Relaxed structures from a DFT study of gaseous Pt(CO)2(OH2); name: aquadicarbonylplatinum

They can include metastable forms and fragments. An ion may have rearranged or come apart. Learned potentials proposed many of the starting structures.

The neutral form of Pt(CO)2(OH2) (2 C, 2 H, 3 O and 1 Pt atoms, singlet), relaxed in ωB97X-D3(BJ):
8
pbc="F F F"
Pt 0.142 -0.258 -0.542
C 0.292 -2.128 -0.299
O 0.371 -3.264 -0.317
C -0.033 1.016 -1.93
O -0.137 1.653 -2.868
O 0.104 0.94 1.768
H -0.497 1.691 1.743
H -0.241 0.35 2.446

The anion of Pt(CO)2(OH2) (2 C, 2 H, 3 O and 1 Pt atoms, charge -1, doublet), relaxed in ωB97X-D3(BJ):
8
pbc="F F F"
Pt 0.047 -0.473 -1.06
C -0.129 -2.092 -0.104
O -0.237 -3.085 0.497
C 0.224 1.145 -2.01
O 0.333 2.15 -2.587
O -0.076 1.124 1.992
H -0.01 1.033 1.022
H -0.151 0.199 2.251

The neutral form of Pt(CO)(OH2) (1 C, 2 H, 2 O and 1 Pt atoms, singlet), relaxed in ωB97X-D3(BJ):
6
pbc="F F F"
Pt 0.386 -0.196 -0.014
C 1.731 -1.102 -0.779
O 2.586 -1.681 -1.272
O -1.245 0.889 0.863
H -2.06 0.375 0.815
H -1.398 1.715 0.388

The cation of Pt(CO)(OH2) (1 C, 2 H, 2 O and 1 Pt atoms, charge +1, doublet), relaxed in ωB97X-D3(BJ):
6
pbc="F F F"
Pt -0.07 0.229 0.338
C -0.325 1.164 1.949
O -0.476 1.721 2.912
O 0.194 -0.785 -1.477
H -0.347 -1.538 -1.751
H 1.024 -0.791 -1.97

The anion of Pt(CO)(OH2) (1 C, 2 H, 2 O and 1 Pt atoms, charge -1, doublet), relaxed in ωB97X-D3(BJ):
6
pbc="F F F"
Pt 0.38 -0.208 -0.071
C 1.752 -1.096 -0.776
O 2.64 -1.673 -1.239
O -1.232 0.86 0.827
H -2.096 0.388 0.842
H -1.444 1.729 0.416
